Relaxed point defects in MgZn3O4 (R3m)

Each is one defect in a periodic cell, named by the atoms that it adds and removes. Nearby atoms may have rearranged, and its site needn't be the most stable one. Unless it was free, the lattice is the bulk crystal's, which may come from another functional.

O in place of one Mg atom (Mg8O37Zn27, charge -3, atomic moments summing to 0.9 μB), relaxed in r2SCAN+rVV10:
72
Lattice="-9.6852 0 0 -4.8426 8.3876 0 -1.6142 -0.932 -10.3764" pbc="T T T"
Mg -8.116 -0.93 -10.372
Mg -4.779 -0.926 -10.362
Mg -4.903 4.716 -10.361
Mg -8.016 4.711 -10.342
O -11.307 0.519 -10.05
O -6.457 1.841 -8.44
O -9.622 1.912 -8.376
O -3.31 1.909 -8.374
O -11.3 4.67 -8.413
O -8.055 4.656 -8.375
O -4.87 4.659 -8.404
O -12.895 7.436 -8.397
O -9.697 7.451 -8.385
Zn -11.311 0.865 -8.021
O -6.459 7.358 -7.965
Zn -8.077 0.918 -7.804
Zn -4.847 0.929 -7.764
Zn -12.935 3.748 -7.822
Zn -9.684 3.744 -7.796
Zn -6.451 3.706 -7.795
Zn -14.505 6.497 -7.759
Zn -11.294 6.509 -7.75
Zn -8.099 6.502 -7.727
O -11.31 0.933 -5.895
O -8.062 0.87 -5.83
O -4.853 0.906 -5.786
O -12.946 3.733 -5.841
O -9.686 3.733 -5.808
O -6.427 3.698 -5.833
O -11.282 6.479 -5.77
O -14.482 6.435 -5.732
O -8.121 6.462 -5.707
Zn -9.738 -0.05 -5.295
Zn -11.327 2.771 -5.298
Zn -8.062 2.764 -5.281
Zn -6.458 -0.04 -5.151
Zn -3.189 -0.025 -5.22
Zn -4.829 2.773 -5.153
Zn -6.467 5.557 -5.151
Zn -12.877 5.539 -5.08
Zn -9.699 5.54 -5.036
O -11.392 2.731 -3.368
O -7.978 2.719 -3.36
O -9.692 -0.077 -3.307
O -6.439 -0.064 -3.2
O -3.237 -0.054 -3.244
O -4.84 2.751 -3.182
O -6.495 5.481 -3.184
O -12.859 5.491 -3.134
O -9.688 5.519 -3.076
Zn -9.692 1.755 -2.743
Zn -6.465 1.799 -2.563
Zn -3.211 1.794 -2.574
Zn -4.844 4.631 -2.542
Zn -12.947 7.402 -2.508
Zn -9.666 7.408 -2.504
Zn -6.449 7.38 -2.536
Zn -11.238 4.448 -2.38
Zn -8.118 4.46 -2.405
O -9.697 2.949 -1.319
O -12.781 7.388 -0.651
O -6.597 7.37 -0.672
O -6.478 1.871 -0.599
O -3.205 1.869 -0.609
O -4.847 4.634 -0.575
O -7.984 4.689 -0.455
O -9.674 7.49 -0.545
O -11.382 4.696 -0.435
Mg -11.187 2.729 -0.003
Mg -8.195 2.725 -0.012
Mg -4.839 2.777 -0.031
Mg -9.681 5.576 -0.022

O in place of one Mg atom (Mg8O37Zn27, charge +1, atomic moments summing to 0.9 μB), loosely relaxed in r2SCAN+rVV10:
72
Lattice="-9.6852 0 0 -4.8426 8.3876 0 -1.6142 -0.932 -10.3764" pbc="T T T"
Mg -9.6 1.834 -10.308
Mg -3.309 1.834 -10.323
O -11.3 -0.624 -10.108
O -1.619 -0.675 -8.635
O -9.648 1.922 -8.369
O -6.462 1.883 -8.436
O -3.268 1.919 -8.385
O -11.302 4.681 -8.417
O -8.051 4.695 -8.433
O -4.873 4.687 -8.437
O -12.911 7.5 -8.431
O -9.702 7.498 -8.438
Zn -4.873 0.955 -7.753
Zn -6.466 3.727 -7.765
Zn -12.933 3.79 -7.758
Zn -14.464 6.52 -7.845
Zn -11.307 6.543 -7.777
Zn -8.155 6.525 -7.832
Zn -8.045 0.956 -7.736
Zn -11.304 1.186 -7.699
Zn -9.674 3.796 -7.742
O -14.557 6.539 -5.892
O -8.048 6.557 -5.885
O -8.069 0.945 -5.773
O -4.847 0.943 -5.797
O -11.297 0.958 -5.785
O -12.909 3.736 -5.789
O -9.681 3.748 -5.769
O -6.467 3.717 -5.797
O -11.296 6.535 -5.81
Zn -9.682 -0.01 -5.209
Zn -6.453 0.004 -5.158
Zn -3.238 0.013 -5.179
Zn -4.843 2.803 -5.162
Zn -12.927 5.615 -5.199
Zn -9.668 5.627 -5.169
Zn -6.466 5.588 -5.208
Zn -11.299 2.833 -5.117
Zn -8.074 2.804 -5.131
O -9.685 -0.07 -3.228
O -6.455 -0.016 -3.199
O -3.221 -0.018 -3.221
O -4.841 2.78 -3.193
O -12.91 5.563 -3.235
O -9.673 5.579 -3.199
O -6.464 5.557 -3.243
O -8.106 2.747 -3.126
O -11.264 2.752 -3.124
Zn -9.685 1.752 -2.625
Zn -6.443 1.836 -2.562
Zn -3.243 1.831 -2.568
Zn -11.296 4.658 -2.561
Zn -4.845 4.651 -2.579
Zn -12.914 7.425 -2.558
Zn -9.68 7.445 -2.561
Zn -6.454 7.419 -2.564
Zn -8.066 4.644 -2.548
O -12.714 7.321 -0.677
O -6.652 7.319 -0.684
O -6.443 1.844 -0.596
O -3.239 1.842 -0.603
O -11.277 4.584 -0.589
O -8.091 4.58 -0.579
O -4.843 4.624 -0.615
O -9.683 7.428 -0.601
O -9.68 1.697 -0.3
Mg -4.841 2.776 -0.023
Mg -6.452 5.538 -0.02
Mg -3.234 5.536 -0.025
Mg -9.684 5.569 -0.014
Mg -11.273 8.383 -0.016
Mg -8.092 8.38 -0.02

O in place of one Zn atom (Mg9O37Zn26, charge +2), loosely relaxed in r2SCAN+rVV10:
72
Lattice="-9.6852 0 0 -4.8426 8.3876 0 -1.6142 -0.932 -10.3764" pbc="T T T"
Mg -9.682 1.858 -10.371
Mg -6.45 1.863 -10.363
Mg -8.068 4.646 -10.351
Mg -14.519 4.663 -10.351
Mg -11.306 4.665 -10.352
O -9.688 1.868 -8.404
O -6.455 1.879 -8.392
O -3.23 1.863 -8.421
O -8.063 4.621 -8.372
O -11.3 4.661 -8.387
O -4.843 4.655 -8.38
O -12.906 7.469 -8.409
O -9.725 7.485 -8.418
O -6.43 7.468 -8.409
Zn -8.089 6.536 -7.913
Zn -11.3 0.936 -7.777
Zn -8.072 0.941 -7.771
Zn -4.841 0.941 -7.772
Zn -12.908 3.716 -7.765
Zn -9.69 3.721 -7.757
Zn -14.509 6.538 -7.795
Zn -11.305 6.533 -7.77
Zn -6.445 3.721 -7.732
O -8.098 6.543 -5.884
O -11.295 0.927 -5.798
O -8.063 0.951 -5.797
O -4.849 0.951 -5.794
O -12.905 3.725 -5.791
O -9.683 3.726 -5.784
O -14.509 6.546 -5.809
O -11.302 6.547 -5.798
O -6.45 3.763 -5.733
Zn -6.471 5.658 -5.388
Zn -9.68 0.017 -5.157
Zn -6.46 0.015 -5.153
Zn -3.231 -0.001 -5.217
Zn -11.293 2.789 -5.162
Zn -8.073 2.8 -5.155
Zn -4.829 2.801 -5.158
Zn -12.903 5.592 -5.198
Zn -9.693 5.6 -5.215
O -3.328 -0.029 -3.251
O -9.548 0.009 -3.22
O -6.447 0.009 -3.18
O -11.293 2.774 -3.191
O -8.051 2.816 -3.178
O -4.834 2.806 -3.18
O -12.905 5.592 -3.221
O -9.696 5.589 -3.234
O -6.525 5.93 -3.223
O -6.509 7.215 -2.883
Zn -9.69 1.824 -2.556
Zn -3.2 1.807 -2.567
Zn -11.299 4.638 -2.561
Zn -6.448 1.861 -2.522
Zn -8.231 4.604 -2.488
Zn -4.687 4.6 -2.493
Zn -12.881 7.431 -2.518
Zn -9.715 7.422 -2.525
O -9.671 1.877 -0.605
O -6.447 1.877 -0.569
O -3.237 1.874 -0.616
O -11.297 4.664 -0.597
O -8.068 4.666 -0.585
O -4.842 4.666 -0.591
O -12.89 7.446 -0.572
O -9.697 7.447 -0.583
O -6.455 7.451 -0.318
Mg -9.665 0.009 -0.03
Mg -6.451 0.011 -0.001
Mg -3.245 0.01 -0.031
Mg -11.298 2.787 -0.025

O in place of one Zn atom (Mg9O37Zn26, charge -2), relaxed in r2SCAN+rVV10:
72
Lattice="-9.6852 0 0 -4.8426 8.3876 0 -1.6142 -0.932 -10.3764" pbc="T T T"
Mg -6.441 1.847 -10.355
Mg -12.916 1.879 -10.375
Mg -9.66 1.901 -10.368
Mg -14.496 4.688 -10.325
Mg -11.268 4.693 -10.344
O -8.081 4.581 -8.524
O -12.907 7.476 -8.451
O -9.683 1.89 -8.414
O -6.461 1.852 -8.406
O -3.238 1.892 -8.409
O -11.3 4.678 -8.385
O -4.816 4.684 -8.37
O -9.786 7.532 -8.424
O -6.356 7.532 -8.396
Zn -8.075 6.532 -8.155
Zn -8.079 0.938 -7.766
Zn -11.299 0.966 -7.756
Zn -6.48 3.735 -7.841
Zn -9.653 3.755 -7.772
Zn -14.5 6.558 -7.762
Zn -11.313 6.553 -7.757
Zn -4.848 0.951 -7.729
Zn -12.905 3.737 -7.728
O -8.107 6.574 -6.023
O -6.478 3.748 -5.858
O -8.088 0.943 -5.812
O -11.309 0.982 -5.8
O -4.863 0.983 -5.777
O -12.919 3.755 -5.763
O -9.689 3.76 -5.792
O -14.517 6.558 -5.794
O -11.317 6.561 -5.79
Zn -6.513 5.676 -5.35
Zn -3.22 -0.024 -5.17
Zn -8.071 2.802 -5.169
Zn -9.65 5.657 -5.233
Zn -9.735 0.023 -5.086
Zn -6.473 0.039 -5.13
Zn -11.297 2.822 -5.138
Zn -4.879 2.846 -5.14
Zn -12.921 5.623 -5.145
O -6.664 5.243 -3.459
O -3.331 0.069 -3.271
O -9.742 5.628 -3.252
O -6.469 0.014 -3.16
O -9.592 0.106 -3.208
O -8.103 2.765 -3.202
O -11.307 2.853 -3.166
O -4.841 2.858 -3.165
O -12.872 5.613 -3.189
Zn -3.215 1.827 -2.589
Zn -6.46 1.891 -2.581
Zn -8.246 4.602 -2.56
Zn -12.992 7.476 -2.56
Zn -9.643 7.484 -2.584
Zn -9.735 1.843 -2.531
Zn -11.298 4.697 -2.518
Zn -4.744 4.684 -2.457
O -6.115 6.13 -2.35
O -9.664 1.928 -0.559
O -6.449 1.886 -0.592
O -3.22 1.895 -0.606
O -8.098 4.666 -0.62
O -12.891 7.461 -0.576
O -9.683 7.463 -0.598
O -4.746 4.618 -0.474
O -11.267 4.692 -0.548
Mg -6.422 5.663 -0.273
Mg -6.445 0.015 -0.038
Mg -3.234 0.034 -0.036
Mg -9.641 0.054 -0.01
O -6.432 7.541 -0.025

O in place of one Zn atom (Mg9O37Zn26, charge -4), relaxed in r2SCAN+rVV10:
72
Lattice="-9.6852 0 0 -4.8426 8.3876 0 -1.6142 -0.932 -10.3764" pbc="T T T"
Mg -4.821 -0.863 -10.35
Mg -14.538 4.717 -10.361
Mg -11.305 -0.892 -10.335
Mg -8.074 -0.896 -10.253
Mg -12.91 1.901 -10.283
Mg -6.416 1.905 -10.338
O -9.684 1.614 -8.795
O -11.396 4.73 -8.658
O -8.03 4.716 -8.543
O -6.462 1.864 -8.393
Zn -9.74 3.643 -8.384
O -4.848 4.705 -8.418
O -9.704 7.511 -8.414
O -6.468 7.492 -8.405
O -3.223 1.891 -8.332
O -12.97 7.427 -8.321
Zn -8.155 0.955 -7.785
Zn -12.873 3.802 -7.787
Zn -6.484 3.769 -7.819
Zn -11.28 6.468 -7.752
Zn -8.108 6.517 -7.752
Zn -4.843 0.948 -7.702
Zn -11.201 1.01 -7.709
Zn -14.613 6.535 -7.633
O -9.838 3.106 -6.579
O -6.39 3.68 -5.908
O -8.003 6.744 -5.905
O -8.09 0.924 -5.791
O -12.896 3.782 -5.811
O -11.428 6.548 -5.848
O -11.325 0.974 -5.738
O -4.873 0.985 -5.747
O -4.994 6.463 -5.684
Zn -8.25 2.864 -5.466
Zn -11.168 2.964 -5.287
Zn -6.455 -0.058 -5.227
Zn -9.739 -0.035 -5.217
Zn -3.247 0.049 -5.158
Zn -4.82 2.861 -5.209
Zn -12.972 5.656 -5.191
Zn -6.982 5.401 -5.048
O -8.631 4.374 -4.476
O -11.285 2.874 -3.299
O -9.677 0.023 -3.213
O -6.432 0.021 -3.235
O -3.206 0.102 -3.153
O -4.774 2.848 -3.212
O -12.914 5.648 -3.18
O -6.456 5.627 -3.035
Zn -9.737 1.893 -2.612
Zn -8.183 4.601 -2.645
Zn -11.298 4.703 -2.601
Zn -4.835 4.708 -2.581
Zn -12.888 7.521 -2.572
Zn -6.451 7.495 -2.584
Zn -6.308 1.838 -2.543
Zn -3.154 1.959 -2.539
Zn -9.658 7.587 -2.51
O -8.008 2.645 -2.425
O -9.745 5.724 -2.339
O -9.838 1.83 -0.61
O -6.284 1.817 -0.555
O -3.196 1.926 -0.576
O -11.422 4.624 -0.553
O -4.814 4.686 -0.593
O -12.908 7.516 -0.589
O -6.452 7.521 -0.6
O -9.678 7.633 -0.498
Mg -8.054 2.705 -0.385
O -8.046 4.662 -0.389
Mg -9.734 5.66 -0.306
Mg -6.442 5.638 -0.119

O in place of one Zn atom (Mg9O37Zn26, charge -1, atomic moments summing to 0.9 μB), loosely relaxed in r2SCAN+rVV10:
72
Lattice="-9.6852 0 0 -4.8426 8.3876 0 -1.6142 -0.932 -10.3764" pbc="T T T"
Mg -9.668 1.894 -10.367
Mg -6.439 1.845 -10.333
Mg -14.483 4.695 -10.308
Mg -11.275 4.693 -10.341
O -8.065 4.595 -8.493
O -9.686 1.89 -8.416
O -6.459 1.875 -8.387
O -3.233 1.885 -8.417
O -11.297 4.68 -8.386
O -4.822 4.681 -8.356
O -12.91 7.485 -8.447
O -9.765 7.518 -8.447
O -6.382 7.512 -8.415
Zn -8.081 6.537 -8.091
Zn -8.082 0.946 -7.766
Zn -4.842 0.942 -7.753
Zn -11.298 0.953 -7.765
Zn -9.66 3.749 -7.772
Zn -6.468 3.743 -7.782
Zn -14.503 6.565 -7.766
Zn -11.311 6.558 -7.772
Zn -12.898 3.729 -7.737
O -8.113 6.562 -6.005
O -11.305 0.963 -5.805
O -8.09 0.957 -5.806
O -4.86 0.969 -5.797
O -12.911 3.746 -5.767
O -9.688 3.758 -5.794
O -6.467 3.774 -5.782
O -14.514 6.551 -5.788
O -11.327 6.571 -5.806
Zn -6.502 5.685 -5.366
Zn -3.223 -0.024 -5.182
Zn -11.291 2.806 -5.15
Zn -8.081 2.807 -5.167
Zn -4.853 2.816 -5.163
Zn -12.907 5.614 -5.16
Zn -9.679 5.654 -5.25
Zn -9.722 0.023 -5.094
Zn -6.475 0.041 -5.147
O -6.958 5.806 -3.392
O -3.336 0.049 -3.273
O -9.78 5.63 -3.27
O -6.473 0.025 -3.177
O -9.605 0.064 -3.2
O -11.298 2.832 -3.174
O -8.076 2.822 -3.19
O -4.846 2.832 -3.181
O -12.856 5.613 -3.195
Zn -3.191 1.798 -2.585
Zn -6.465 1.876 -2.562
Zn -12.962 7.477 -2.554
Zn -9.666 7.477 -2.588
Zn -9.716 1.824 -2.55
Zn -8.313 4.613 -2.53
Zn -11.292 4.671 -2.515
Zn -4.589 4.566 -2.439
O -6.01 5.945 -2.377
O -9.659 1.915 -0.583
O -6.445 1.896 -0.588
O -3.222 1.9 -0.613
O -11.271 4.685 -0.55
O -8.086 4.673 -0.613
O -12.886 7.459 -0.577
O -9.692 7.459 -0.608
O -4.739 4.625 -0.502
Mg -6.417 5.626 -0.174
Mg -3.241 0.031 -0.054
O -6.443 7.514 -0.141
Mg -9.65 0.039 -0.029
Mg -6.444 0.021 -0.032
Mg -11.291 2.803 -0.004

O in place of one Zn atom (Mg9O37Zn26, charge -3, atomic moments summing to 0.9 μB), relaxed in r2SCAN+rVV10:
72
Lattice="-9.6852 0 0 -4.8426 8.3876 0 -1.6142 -0.932 -10.3764" pbc="T T T"
Mg -4.826 -0.875 -10.359
Mg -1.624 -0.915 -10.366
Mg -14.538 4.701 -10.374
Mg -8.084 -0.914 -10.269
Mg -6.428 1.893 -10.341
Mg -3.236 1.888 -10.312
O -9.704 1.746 -8.692
O -11.38 4.72 -8.653
O -8.042 4.702 -8.525
O -6.472 1.862 -8.393
O -3.247 1.881 -8.362
O -4.856 4.7 -8.429
O -9.709 7.497 -8.42
O -6.475 7.464 -8.434
O -12.984 7.441 -8.333
Zn -9.744 3.701 -8.226
Zn -11.261 0.952 -7.781
Zn -8.15 0.952 -7.789
Zn -12.887 3.79 -7.82
Zn -6.479 3.76 -7.818
Zn -11.294 6.477 -7.754
Zn -4.859 0.937 -7.714
Zn -14.611 6.527 -7.651
Zn -8.123 6.51 -7.746
O -9.762 3.384 -6.364
O -6.392 3.686 -5.893
O -11.436 6.56 -5.854
O -7.995 6.706 -5.891
O -8.093 0.937 -5.787
O -11.303 0.98 -5.807
O -4.864 0.972 -5.756
O -12.91 3.767 -5.841
O -4.983 6.464 -5.697
Zn -8.166 2.84 -5.411
Zn -11.218 2.921 -5.289
Zn -6.45 -0.057 -5.218
Zn -9.736 -0.035 -5.218
Zn -3.23 0.038 -5.182
Zn -4.816 2.84 -5.206
Zn -12.959 5.636 -5.206
Zn -6.836 5.457 -5.078
O -8.579 4.369 -4.403
O -11.285 2.851 -3.299
O -9.681 0.017 -3.217
O -6.445 0.03 -3.226
O -3.207 0.086 -3.18
O -4.797 2.834 -3.211
O -12.921 5.63 -3.198
O -6.455 5.614 -3.074
Zn -9.741 1.875 -2.592
Zn -3.172 1.941 -2.555
Zn -8.145 4.644 -2.562
Zn -11.312 4.685 -2.603
Zn -4.834 4.694 -2.576
Zn -12.892 7.499 -2.579
Zn -6.46 7.486 -2.587
Zn -6.329 1.837 -2.516
O -8.023 2.7 -2.474
Zn -9.663 7.585 -2.525
O -9.741 5.71 -2.392
O -9.806 1.832 -0.594
O -3.21 1.912 -0.593
O -11.411 4.619 -0.567
O -4.822 4.676 -0.596
O -12.912 7.497 -0.602
O -6.46 7.505 -0.611
O -6.332 1.822 -0.53
O -8.036 4.688 -0.493
O -9.685 7.623 -0.516
Mg -8.063 2.742 -0.331
Mg -9.735 5.658 -0.31
Mg -6.438 5.632 -0.093

Mg in place of one O atom (Mg10O35Zn27, charge +2), loosely relaxed in r2SCAN+rVV10:
72
Lattice="-9.6852 0 0 -4.8426 8.3876 0 -1.6142 -0.932 -10.3764" pbc="T T T"
Mg -6.464 1.862 -10.375
Mg -3.23 1.854 -10.354
Mg -4.853 4.664 -10.355
Mg -11.3 4.663 -10.253
Mg -8.076 4.663 -10.31
Mg -9.685 7.454 -10.307
O -9.684 1.706 -8.462
O -13.038 7.528 -8.457
O -6.329 7.527 -8.465
O -6.458 1.861 -8.392
O -3.23 1.855 -8.381
O -4.849 4.656 -8.381
O -11.228 4.7 -8.252
O -8.153 4.701 -8.28
O -9.687 7.362 -8.277
Zn -9.689 3.43 -7.837
Zn -11.549 6.67 -7.809
Zn -7.822 6.669 -7.832
Zn -11.329 0.941 -7.705
Zn -8.042 0.946 -7.703
Zn -4.847 0.944 -7.721
Zn -12.943 3.706 -7.721
Zn -6.448 3.713 -7.72
Zn -14.529 6.487 -7.707
Zn -9.679 5.582 -6.943
O -4.839 0.926 -5.762
O -12.907 3.729 -5.77
O -6.46 3.732 -5.762
O -9.682 3.871 -5.754
O -8.185 6.455 -5.753
O -11.303 0.937 -5.74
O -8.059 0.937 -5.737
O -11.171 6.45 -5.749
O -14.523 6.513 -5.741
Zn -9.683 -0.005 -5.109
Zn -6.432 -0.004 -5.104
Zn -3.242 0.002 -5.096
Zn -11.311 2.815 -5.111
Zn -8.061 2.815 -5.104
Zn -4.837 2.797 -5.132
Zn -12.901 5.567 -5.108
Zn -6.46 5.573 -5.095
Mg -9.677 5.593 -4.588
O -4.824 2.813 -3.167
O -9.693 -0.003 -3.142
O -6.394 -0.048 -3.138
O -3.266 -0.037 -3.124
O -11.3 2.868 -3.144
O -8.085 2.875 -3.138
O -12.854 5.561 -3.14
O -6.518 5.584 -3.123
Zn -9.695 1.879 -2.558
Zn -6.447 1.872 -2.576
Zn -12.903 7.445 -2.555
Zn -3.225 1.865 -2.509
Zn -4.848 4.672 -2.512
Zn -6.465 7.456 -2.484
Zn -11.179 4.732 -2.437
Zn -8.199 4.748 -2.432
Zn -9.669 7.312 -2.435
O -9.703 1.874 -0.601
O -6.447 1.869 -0.617
O -12.913 7.439 -0.598
O -3.229 1.847 -0.533
O -11.283 4.671 -0.491
O -8.085 4.663 -0.476
O -4.86 4.672 -0.534
O -9.688 7.446 -0.479
O -6.46 7.456 -0.501
Mg -9.659 0.017 -0.061
Mg -6.491 0.021 -0.052
Mg -8.071 2.754 -0.059

Mg in place of one O atom (Mg10O35Zn27, charge +4), loosely relaxed in r2SCAN+rVV10:
72
Lattice="-9.6852 0 0 -4.8426 8.3876 0 -1.6142 -0.932 -10.3764" pbc="T T T"
Mg -4.887 -0.885 -10.371
Mg -6.438 1.876 -10.371
Mg -8.052 4.597 -10.361
Mg -11.28 4.668 -10.356
Mg -12.879 1.847 -10.321
Mg -14.523 4.697 -10.322
Zn -7.871 6.644 -8.607
O -6.291 7.55 -8.581
O -9.661 1.687 -8.492
O -13.044 7.559 -8.492
O -3.201 1.844 -8.365
O -6.428 1.883 -8.393
O -4.845 4.689 -8.366
O -11.18 4.723 -8.312
O -8.18 4.738 -8.267
O -9.673 7.327 -8.274
Zn -9.748 3.423 -7.951
Zn -11.583 6.614 -7.95
Zn -11.303 0.902 -7.753
Zn -4.825 0.936 -7.766
Zn -12.915 3.724 -7.811
Zn -6.443 3.741 -7.761
Zn -14.55 6.533 -7.758
Zn -8.017 0.959 -7.733
Mg -9.599 5.641 -7.038
O -9.63 3.933 -5.873
O -11.094 6.467 -5.874
O -11.233 0.939 -5.785
O -4.787 0.922 -5.798
O -8.026 0.955 -5.775
O -12.874 3.75 -5.839
O -6.443 3.785 -5.793
O -14.485 6.578 -5.788
Zn -6.41 0.002 -5.181
Zn -11.273 2.822 -5.227
Zn -8.046 2.828 -5.174
Zn -4.811 2.816 -5.191
Zn -12.878 5.599 -5.225
Zn -9.619 0.037 -5.086
Zn -3.175 0.4 -4.952
Zn -6.08 5.443 -4.953
Zn -10.217 5.286 -4.58
O -11.278 2.865 -3.261
O -12.845 5.577 -3.26
O -6.401 0 -3.233
O -8.043 2.842 -3.226
O -4.788 2.829 -3.228
O -9.674 0.006 -3.12
O -3.191 0.007 -3.095
O -6.433 5.623 -3.097
O -9.685 5.59 -2.858
Zn -9.667 1.922 -2.614
Zn -6.419 1.883 -2.614
Zn -12.852 7.444 -2.616
Zn -3.193 1.936 -2.497
Zn -4.765 4.656 -2.496
Zn -6.422 7.476 -2.461
Zn -8.009 4.624 -2.442
Zn -9.686 7.522 -2.444
Zn -11.405 4.599 -2.324
O -9.685 1.927 -0.67
O -6.407 1.89 -0.659
O -12.859 7.425 -0.671
O -3.197 1.885 -0.552
O -4.811 4.679 -0.551
O -8.051 4.644 -0.48
O -9.688 7.477 -0.483
O -11.302 4.657 -0.426
O -6.43 7.47 -0.39
Mg -9.553 0.076 -0.215
Mg -6.484 0.047 -0.08
Mg -8.042 2.745 -0.08

Mg in place of one O atom (Mg10O35Zn27, charge +3, atomic moments summing to 0.5 μB), loosely relaxed in r2SCAN+rVV10:
72
Lattice="-9.6852 0 0 -4.8426 8.3876 0 -1.6142 -0.932 -10.3764" pbc="T T T"
Mg -3.227 1.841 -10.331
Mg -11.293 4.663 -10.267
Mg -8.064 4.671 -10.266
Mg -4.861 4.672 -10.331
Mg -9.671 7.457 -10.267
O -6.334 7.525 -8.467
O -9.686 1.715 -8.447
O -6.46 1.861 -8.401
O -3.235 1.859 -8.373
O -4.848 4.653 -8.373
O -13.037 7.527 -8.448
O -11.222 4.702 -8.262
O -8.151 4.703 -8.253
O -9.685 7.363 -8.253
Zn -9.692 3.433 -7.808
Zn -11.553 6.663 -7.805
Zn -7.815 6.67 -7.808
Zn -11.334 0.938 -7.713
Zn -8.04 0.948 -7.711
Zn -4.853 0.953 -7.714
Zn -12.934 3.713 -7.721
Zn -6.443 3.705 -7.713
Zn -14.534 6.487 -7.714
Zn -9.678 5.589 -6.933
O -11.3 0.933 -5.753
O -4.84 0.932 -5.757
O -12.907 3.731 -5.768
O -6.457 3.73 -5.756
O -14.527 6.521 -5.755
O -8.07 0.933 -5.75
O -9.686 3.884 -5.729
O -11.167 6.446 -5.732
O -8.198 6.45 -5.723
Zn -6.445 0 -5.156
Zn -11.309 2.804 -5.152
Zn -8.066 2.806 -5.155
Zn -12.911 5.577 -5.153
Zn -9.689 -0.005 -5.123
Zn -3.236 0.003 -5.142
Zn -4.834 2.801 -5.134
Zn -6.458 5.583 -5.141
Mg -9.684 5.597 -4.572
O -9.696 -0.007 -3.155
O -6.428 -0.037 -3.178
O -3.231 -0.031 -3.16
O -11.289 2.827 -3.178
O -8.091 2.84 -3.177
O -4.822 2.81 -3.158
O -12.881 5.585 -3.178
O -6.488 5.607 -3.16
Zn -6.45 1.869 -2.583
Zn -9.691 1.855 -2.549
Zn -3.219 1.859 -2.513
Zn -4.845 4.675 -2.514
Zn -12.922 7.455 -2.549
Zn -6.448 7.462 -2.465
Zn -11.439 4.579 -2.393
Zn -7.917 4.585 -2.375
Zn -9.673 7.63 -2.375
O -9.702 1.875 -0.6
O -6.451 1.867 -0.628
O -12.912 7.436 -0.6
O -3.225 1.842 -0.544
O -11.285 4.669 -0.496
O -8.07 4.656 -0.472
O -4.861 4.676 -0.545
O -9.687 7.458 -0.474
O -6.464 7.452 -0.494
Mg -9.66 0.014 -0.057
Mg -6.507 0.024 -0.025
Mg -8.075 2.738 -0.024
Mg -4.848 2.793 -0.003

Mg in place of one O atom (Mg10O35Zn27, charge -1, atomic moments summing to 0.6 μB), relaxed in r2SCAN+rVV10:
72
Lattice="-9.6852 0 0 -4.8426 8.3876 0 -1.6142 -0.932 -10.3764" pbc="T T T"
Mg -9.681 1.863 -10.365
Mg -9.69 7.447 -10.341
Mg -6.456 7.438 -10.328
O -3.198 1.877 -8.465
O -8.037 4.544 -8.519
O -11.31 4.638 -8.472
O -13.086 7.514 -8.519
O -9.76 1.876 -8.412
O -6.533 1.869 -8.45
O -4.81 4.647 -8.429
O -6.517 7.41 -8.367
O -9.837 7.51 -8.375
Zn -11.583 6.467 -7.963
Zn -4.861 1.123 -7.867
Zn -8.14 0.953 -7.777
Zn -12.897 3.707 -7.752
Zn -9.685 3.747 -7.755
Zn -11.335 0.902 -7.723
Zn -6.429 3.708 -7.746
Zn -7.962 6.293 -7.676
Zn -14.578 6.488 -7.74
Mg -9.789 7.38 -6.446
O -11.488 6.744 -5.941
O -4.879 0.814 -5.819
O -11.32 0.929 -5.757
O -8.196 1.009 -5.813
O -12.853 3.712 -5.795
O -6.329 3.686 -5.792
O -9.658 3.773 -5.79
O -14.535 6.488 -5.775
Zn -9.719 -0.032 -5.151
Zn -4.748 2.697 -5.174
Zn -8.012 2.852 -5.169
Zn -12.853 5.581 -5.208
Zn -11.23 2.806 -5.146
Zn -8.836 5.461 -5.12
Zn -6.422 5.565 -5.055
Zn -3.008 -0.248 -5.011
Zn -6.676 0.177 -5.004
O -9.653 -0.017 -3.177
O -4.755 2.749 -3.19
O -11.232 2.782 -3.163
O -8.035 2.774 -3.182
O -12.815 5.581 -3.235
O -9.594 5.598 -3.245
O -6.457 -0.007 -3.089
O -3.164 0.007 -3.054
O -6.298 5.566 -3.03
Zn -6.402 1.902 -2.561
Zn -7.979 4.645 -2.578
Zn -4.687 4.598 -2.562
Zn -11.191 4.665 -2.628
Zn -9.646 7.438 -2.579
Zn -9.625 1.836 -2.543
Zn -3.151 1.867 -2.51
Zn -12.925 7.401 -2.54
Zn -6.397 7.434 -2.485
O -9.657 1.831 -0.568
O -6.452 1.888 -0.598
O -8.051 4.64 -0.614
O -4.764 4.631 -0.595
O -11.259 4.659 -0.641
O -12.94 7.427 -0.581
O -9.693 7.453 -0.576
O -3.202 1.861 -0.532
O -6.454 7.45 -0.513
Mg -6.489 0.015 -0.097
Mg -6.408 5.549 -0.088
Mg -9.652 5.576 -0.052
Mg -11.258 2.803 -0.046
Mg -4.835 2.786 -0.019
Mg -12.864 5.57 -0.007
